Relaxed point defects in SrBe2N2 (I4/mcm)

Each is one defect in a periodic cell, named by the atoms that it adds and removes. Nearby atoms may have rearranged, and its site needn't be the most stable one. Unless it was free, the lattice is the bulk crystal's, which may come from another functional.

One N vacancy (Be32N31Sr16, net moment 0.9 μB), relaxed in r2SCAN:
79
Lattice="5.5977 5.5977 -7.5642 5.5977 5.5977 7.5642 5.5977 -5.5977 7.5642" pbc="T T T"
Sr 5.604 5.593 -5.671
Be 4.887 3.508 -3.814
N 6.536 3.737 -3.782
Be 7.681 4.883 -3.782
N 7.451 6.533 -3.788
Sr 2.834 2.763 -1.954
Sr 8.392 2.805 -1.893
Be 2.108 0.72 0
Be 7.693 0.72 0
N 3.75 0.927 0
N 9.359 0.962 0
N 6.536 1.863 0
Be 4.884 2.08 0
Be 10.51 2.114 0
Be 6.303 3.507 0
N 4.625 3.731 0
N 10.31 3.789 0
N 7.46 4.648 0
Be 9.116 4.907 0
Be 7.673 6.305 0
N 9.323 6.549 0
Be 10.476 7.683 0
N 10.26 9.335 0
Sr 5.601 -0.011 1.882
Sr 8.392 2.805 1.893
Sr 2.834 2.763 1.954
Sr 11.159 5.632 1.954
N 9.337 -0.948 3.723
Be 9.098 0.702 3.742
N 7.449 0.94 3.723
Be 6.307 2.088 3.75
Be 4.883 -2.096 3.779
N 6.53 -1.866 3.762
N 3.734 -0.946 3.788
Be 7.681 -0.715 3.784
Be 3.502 0.703 3.782
N 4.653 1.854 3.782
N 10.247 1.85 3.771
Be 11.898 2.084 3.785
Be 4.887 3.508 3.814
Be 10.481 3.502 3.785
N 6.536 3.737 3.782
N 12.128 3.731 3.802
N 9.332 4.652 3.776
Be 7.681 4.883 3.782
Be 13.279 4.882 3.78
Be 9.099 6.3 3.782
N 7.451 6.533 3.788
N 13.047 6.538 3.841
N 10.251 7.452 3.782
Be 11.905 7.686 3.814
Sr 5.561 0.035 5.61
Sr 11.169 -0.004 5.658
Sr 8.392 2.772 5.658
Sr 13.983 2.802 5.682
Sr 5.604 5.593 5.671
Sr 11.199 5.587 5.682
N 6.588 -3.685 7.564
Be 6.319 -2.077 7.564
Be 9.137 -0.691 7.564
Be 7.705 0.741 7.564
N 9.328 0.932 7.564
N 6.53 1.826 7.564
N 12.126 1.852 7.564
Be 10.483 2.087 7.564
Be 6.306 3.505 7.564
Be 11.903 3.507 7.564
N 10.248 3.73 7.564
N 7.447 4.661 7.564
N 13.059 4.663 7.564
Be 9.103 4.874 7.564
Be 14.714 4.894 7.564
Sr 13.983 2.802 9.447
Sr 11.169 -0.004 9.47
Sr 8.392 2.772 9.47
Be 11.898 2.084 11.343
N 9.337 -0.948 11.405
Be 9.098 0.702 11.387
N 10.247 1.85 11.357
